Relaxed point defects in ErAgSn (P63mc)

Each is one defect in a periodic cell, named by the atoms that it adds and removes. Nearby atoms may have rearranged, and its site needn't be the most stable one. Unless it was free, the lattice is the bulk crystal's, which may come from another functional.

One Er vacancy (Ag16Er15Sn16), relaxed in r2SCAN:
47
Lattice="4.6728 8.0936 0 4.6728 -8.0936 0 0 0 -14.7164" pbc="T T T"
Ag 4.673 -5.45 -13.378
Ag 2.289 -1.322 -13.378
Ag 7.056 -1.322 -13.378
Ag 4.673 2.698 -13.363
Sn 4.673 -2.698 -12.685
Sn 2.349 1.356 -12.675
Sn 6.997 1.356 -12.675
Sn 4.673 5.382 -12.675
Er 0 0 -11.161
Er 4.673 0.009 -11.069
Er 2.344 4.042 -11.069
Er 7.001 4.042 -11.069
Ag 4.673 -2.698 -9.726
Ag 2.333 1.347 -9.72
Ag 7.013 1.347 -9.72
Ag 4.673 5.4 -9.72
Sn 4.673 -5.398 -8.989
Sn 2.335 -1.348 -8.989
Sn 7.011 -1.348 -8.989
Sn 4.673 2.698 -8.983
Er 2.337 -4.046 -7.365
Er 0 0 -7.368
Er 4.673 -0.001 -7.365
Er 2.336 4.047 -7.365
Ag 4.673 -5.396 -6.028
Ag 2.336 -1.349 -6.028
Ag 7.009 -1.349 -6.028
Ag 4.673 2.698 -6.028
Sn 4.673 -2.698 -5.294
Sn 2.334 1.348 -5.291
Sn 7.012 1.348 -5.291
Sn 4.673 5.399 -5.291
Er 2.354 -4.037 -3.657
Er 6.992 -4.037 -3.657
Er 4.673 -0.02 -3.657
Er 0 0 -3.59
Ag 4.673 -2.698 -2.288
Ag 2.357 1.361 -2.33
Ag 6.989 1.361 -2.33
Ag 4.673 5.372 -2.33
Sn 4.673 -5.445 -1.573
Sn 2.293 -1.324 -1.573
Sn 7.052 -1.324 -1.573
Sn 4.673 2.698 -1.598
Er 2.365 -4.03 -0.012
Er 6.98 -4.03 -0.012
Er 4.673 -0.034 -0.012

One Ag vacancy (Ag15Er16Sn16), relaxed in r2SCAN:
47
Lattice="4.6728 8.0936 0 4.6728 -8.0936 0 0 0 -14.7164" pbc="T T T"
Er 4.673 -7.951 -14.661
Er 2.46 -4.118 -14.661
Er 6.886 -4.118 -14.661
Er 4.673 0 -14.702
Ag 2.343 -1.345 -13.37
Ag 7.002 -1.345 -13.37
Ag 4.673 2.69 -13.37
Sn 4.673 -2.795 -12.693
Sn 2.252 1.398 -12.693
Sn 7.093 1.398 -12.693
Sn 4.673 5.396 -12.678
Er 4.673 0 -11.113
Er 2.354 4.057 -11.037
Er 6.992 4.057 -11.037
Er 4.673 8.073 -11.037
Ag 4.673 -2.697 -9.74
Ag 2.337 1.348 -9.74
Ag 7.008 1.348 -9.74
Ag 4.673 5.396 -9.691
Sn 4.673 -5.396 -8.987
Sn 2.342 -1.346 -8.982
Sn 7.004 -1.346 -8.982
Sn 4.673 2.692 -8.982
Er 4.673 -8.09 -7.36
Er 2.34 -4.049 -7.36
Er 7.006 -4.049 -7.36
Er 4.673 0 -7.365
Ag 4.673 -5.396 -6.032
Ag 2.337 -1.349 -6.032
Ag 7.009 -1.349 -6.032
Ag 4.673 2.698 -6.032
Sn 4.673 -2.694 -5.294
Sn 2.339 1.347 -5.294
Sn 7.006 1.347 -5.294
Sn 4.673 5.396 -5.294
Er 2.337 -4.047 -3.665
Er 0 0.001 -3.665
Er 4.673 0 -3.661
Er 2.335 4.046 -3.665
Ag 4.673 -2.685 -2.334
Ag 2.347 1.343 -2.334
Ag 6.998 1.343 -2.334
Ag 4.673 5.396 -2.34
Sn 4.673 -5.396 -1.649
Sn 2.318 -1.36 -1.582
Sn 7.028 -1.36 -1.582
Sn 4.673 2.719 -1.582

One Sn vacancy (Ag16Er16Sn15), relaxed in r2SCAN:
47
Lattice="4.6728 8.0936 0 4.6728 -8.0936 0 0 0 -14.7164" pbc="T T T"
Er 4.673 -8.089 -14.714
Er 2.34 -4.049 -14.714
Er 7.005 -4.049 -14.714
Er 4.673 0 -14.697
Ag 4.673 -5.396 -13.385
Ag 2.345 -1.344 -13.372
Ag 7.001 -1.344 -13.372
Ag 4.673 2.688 -13.372
Sn 4.673 5.396 -12.67
Sn 4.673 -2.706 -12.628
Sn 2.33 1.353 -12.628
Sn 7.016 1.353 -12.628
Er 4.673 0 -10.987
Er 2.356 4.058 -11.038
Er 6.989 4.058 -11.038
Er 4.673 8.071 -11.038
Ag 4.673 5.396 -9.662
Ag 4.673 -2.84 -9.61
Ag 2.214 1.42 -9.61
Ag 7.132 1.42 -9.61
Sn 2.348 -1.342 -8.995
Sn 6.998 -1.342 -8.995
Sn 4.673 2.685 -8.995
Er 4.673 -8 -7.409
Er 2.417 -4.094 -7.409
Er 6.928 -4.094 -7.409
Er 4.673 0 -7.353
Ag 2.309 -1.365 -6.067
Ag 7.037 -1.365 -6.067
Ag 4.673 2.73 -6.067
Ag 4.673 -5.396 -5.78
Sn 4.673 -2.675 -5.337
Sn 2.356 1.337 -5.337
Sn 6.989 1.337 -5.337
Sn 4.673 5.396 -5.326
Er 4.673 0 -3.687
Er 2.359 4.06 -3.693
Er 6.987 4.06 -3.693
Er 4.673 8.068 -3.693
Ag 4.673 -2.702 -2.362
Ag 2.333 1.351 -2.362
Ag 7.013 1.351 -2.362
Ag 4.673 5.396 -2.338
Sn 4.673 -5.396 -1.635
Sn 2.34 -1.347 -1.629
Sn 7.006 -1.347 -1.629
Sn 4.673 2.694 -1.629
